Relaxed surfaces of AlOZr3 (Pm-3m)

Miller indices refer to the conventional cell with roughly a = 4.5 Å. A slab's termination, or an adsorbate's site, needn't be the most stable one. Unless it was free, the lattice is the bulk crystal's, which may come from another functional.

A (100) slab (3 Al, 3 O and 9 Zr atoms, net moment 0.5 μB), relaxed in r2SCAN with the first 5 atoms held:
15
Lattice="4.4369 0 0 0 4.4369 0 0 0 26.0922" pbc="T T F"
Zr 2.218 0 11.937
Zr 0 2.218 11.937
O 2.218 2.218 11.937
Al 0 0 14.155
Zr 2.218 2.218 14.155
O 2.218 2.218 7.352
Zr 2.218 0 7.757
Zr 0 2.218 7.757
Al 0 0 9.713
Zr 2.218 2.218 9.743
Zr 2.218 0 16.211
Zr 0 2.218 16.211
O 2.218 2.218 16.466
Al 0 0 18.429
Zr 2.218 2.218 18.558

A (111) slab (4 Al, 4 O and 12 Zr atoms, net moment 3.2 μB), relaxed in r2SCAN with the first 10 atoms held:
20
Lattice="6.2747 0 0 3.1374 5.4341 0 0 0 23.9658" pbc="T T F"
O 6.275 3.623 10.062
Al 0 0 11.342
Zr 3.137 0 11.342
Zr 1.569 2.717 11.342
Zr 4.706 2.717 11.342
O 3.137 1.811 12.623
Zr 1.569 0.906 13.904
Zr 4.706 0.906 13.904
Zr 3.137 3.623 13.904
Al 6.275 3.623 13.904
O 0 0 7.801
Zr 6.275 1.837 8.753
Zr 4.728 4.515 8.753
Zr 7.821 4.515 8.753
Al 3.137 1.811 8.923
O 0 0 15.214
Zr 6.275 1.871 16.411
Zr 4.758 4.498 16.411
Zr 7.792 4.498 16.411
Al 3.137 1.811 16.464

A (110) slab (4 Al, 4 O and 12 Zr atoms, net moment 2.5 μB), relaxed in r2SCAN with the first 8 atoms held:
20
Lattice="4.4369 0 0 0 6.2747 0 0 0 27.5494" pbc="T T F"
Al 0 0 12.206
Zr 0 3.137 12.206
O 2.218 3.137 12.206
Zr 2.218 1.569 13.775
Zr 2.218 4.706 13.775
Zr 0 0 15.343
O 2.218 0 15.343
Al 0 3.137 15.343
Zr 2.218 4.611 7.963
O 2.218 0.179 8.98
Zr 0 0.185 9.163
Al 0 3.414 9.263
Zr 2.218 1.837 10.4
Zr 2.218 4.928 10.788
Zr 2.218 1.791 16.762
Zr 2.218 4.975 17.15
Al 0 0.277 18.287
Zr 0 3.323 18.386
O 2.218 3.316 18.569
Zr 2.218 1.474 19.586

A (211) slab (6 Al, 6 O and 18 Zr atoms), relaxed in r2SCAN with the first 10 atoms held:
30
Lattice="6.2747 0 0 0 7.6849 0 0 0 24.9625" pbc="T T F"
Zr 1.569 2.562 11.123
Zr 4.706 2.562 11.123
O 0 1.281 12.028
Al 0 5.123 12.028
Zr 3.137 5.123 12.028
Zr 1.569 0 12.934
Zr 4.706 0 12.934
Zr 0 2.562 13.84
Al 3.137 2.562 13.84
O 3.137 6.404 13.84
Zr 1.621 0.429 7.976
Zr 4.654 0.429 7.976
Zr 3.137 2.996 8.132
O 0 6.511 8.267
Al 0 2.702 8.52
Zr 1.532 5.296 9.344
Zr 4.743 5.296 9.344
O 3.137 3.837 10.106
Al 3.137 0.003 10.34
Zr 0 7.64 10.316
Zr 1.554 5.055 14.635
Zr 4.721 5.055 14.635
Al 0 7.614 15.514
O 0 3.79 15.684
Zr 3.137 7.393 15.86
Zr 1.544 2.364 16.525
Zr 4.73 2.364 16.525
O 3.137 1.236 17.225
Al 3.137 4.823 17.199
Zr 0 5.198 17.195
